Relaxed surfaces of LiAlTe2 (I-42d)

Miller indices refer to the conventional cell with roughly a = 6.3 Å, c = 11.7 Å. A slab's termination, or an adsorbate's site, needn't be the most stable one. Unless it was free, the lattice is the bulk crystal's, which may come from another functional.

A (110) slab (6 Al, 6 Li and 12 Te atoms), relaxed in r2SCAN:
24
Lattice="7.4387 0 0 -1.9464 7.1796 0 0 0 25.7336" pbc="T T F"
Te -0.837 6.234 6.807
Te 3.952 2.833 7.244
Li 3.534 0.03 7.541
Al 6.217 3.99 7.758
Li -1.811 7.058 9.263
Te 0.282 2.662 9.395
Al 2.774 3.541 9.471
Te 2.992 6.155 9.634
Te 3.904 2.568 11.647
Li -0.93 3.535 11.761
Te -0.673 6.313 11.76
Al 1.83 7.123 11.787
Al -1.89 7.123 13.947
Li 2.789 3.535 13.973
Te 3.046 6.313 13.973
Te 0.184 2.568 14.086
Te -0.727 6.155 16.099
Te 4.001 2.662 16.339
Al -0.945 3.541 16.262
Li 1.908 7.058 16.471
Al 2.498 3.99 17.975
Li 7.254 0.03 18.193
Te 0.233 2.833 18.489
Te 2.882 6.234 18.927

A (101) slab (6 Al, 6 Li and 12 Te atoms), relaxed in r2SCAN with the first 10 atoms held:
24
Lattice="6.3919 0 0 -3.1959 6.7172 0 0 0 30.315" pbc="T T F"
Te 1.598 5.794 11.941
Li 3.196 3.676 12.752
Te 1.475 1.617 13.455
Li 0 6.274 14.158
Te -1.598 4.156 14.969
Al 0 2.155 15.563
Te 4.917 0.096 16.266
Al 3.196 4.754 16.969
Te 1.598 2.753 17.563
Li 3.196 0.635 18.374
Te 1.135 4.614 7.586
Li 2.997 6.421 7.694
Li 2.826 2.942 8.875
Te 1.653 0.518 9.404
Al 0.094 5.173 9.853
Te -1.454 3.16 10.638
Al -0.017 1.081 11.364
Te -1.746 5.301 19.085
Li 0.061 3.356 19.846
Te 4.881 1.146 20.541
Al 3.205 5.766 21.243
Al 2.795 1.546 21.973
Te 1.655 3.829 22.108
Te -1.587 6.391 23.19

A (102) slab (10 Al, 10 Li and 20 Te atoms), relaxed in r2SCAN:
40
Lattice="6.3919 0 0 0 17.4083 0 0 0 23.1046" pbc="T T F"
Te 4.794 2.312 6.84
Te 4.533 15.151 6.946
Te 5.001 6.445 7.049
Te 4.765 10.65 7.254
Li 6.048 17.332 7.422
Li 6.155 13.107 7.48
Al 6.033 4.183 7.845
Al 6.074 8.575 7.952
Li 3.405 1.938 9.214
Al 3.381 15.076 9.185
Te 1.794 12.913 9.334
Te 1.705 17.137 9.323
Li 3.328 6.277 9.357
Te 1.742 8.56 9.447
Al 3.233 10.768 9.395
Te 1.602 4.153 9.505
Li 0.042 12.782 11.427
Te 4.853 15.04 11.428
Al 0.129 17.089 11.401
Te 5.009 1.834 11.552
Te 4.735 10.538 11.552
Al 0.129 3.987 11.704
Te 4.853 6.037 11.676
Li 0.042 8.295 11.678
Te 1.602 16.923 13.6
Al 3.233 10.308 13.71
Te 1.742 12.517 13.658
Li 3.328 14.8 13.747
Te 1.705 3.94 13.782
Te 1.794 8.164 13.771
Li 3.405 1.731 13.891
Al 3.381 6 13.919
Al 6.074 12.502 15.152
Al 6.033 16.894 15.259
Li 6.155 7.97 15.625
Li 6.048 3.745 15.682
Te 4.765 10.427 15.851
Te 5.001 14.631 16.056
Te 4.533 5.926 16.159
Te 4.794 1.356 16.265

A (211) slab (8 Al, 8 Li and 16 Te atoms), relaxed in r2SCAN with the first 14 atoms held:
32
Lattice="7.4387 0 0 -0.7998 11.6793 0 0 0 26.3083" pbc="T T F"
Te 5.919 3.233 10.843
Al 6.639 9.93 11.298
Te 4.146 10.66 11.698
Li 5.666 5.746 11.992
Te 3.067 6.603 12.447
Li 4.693 1.561 12.687
Te 2.093 2.486 12.981
Al 2.92 9.056 13.381
Te 0.426 9.853 13.622
Al 1.946 4.871 14.076
Te 6.892 5.601 14.477
Li 0.973 0.686 14.771
Te 5.813 1.544 15.225
Li 6.639 8.181 15.465
Te 4.892 1.061 7.105
Li 0.057 1.498 7.712
Al 4.346 2.73 8.845
Te 2.043 3.94 8.78
Li 3.139 11.066 9.173
Te 0.409 11.662 9.664
Te 6.564 7.673 10.07
Li 1.479 6.472 10.218
Al 0.998 2.388 10.629
Al 5.275 3.968 15.572
Te 4.077 9.169 15.698
Te 3.029 4.743 16.471
Al 3.764 11.492 16.928
Te 2.138 0.677 17.332
Li 2.695 7.499 17.329
Te 0.17 7.953 18.058
Al -0.178 10.414 18.129
Te 5.093 11.382 19.116
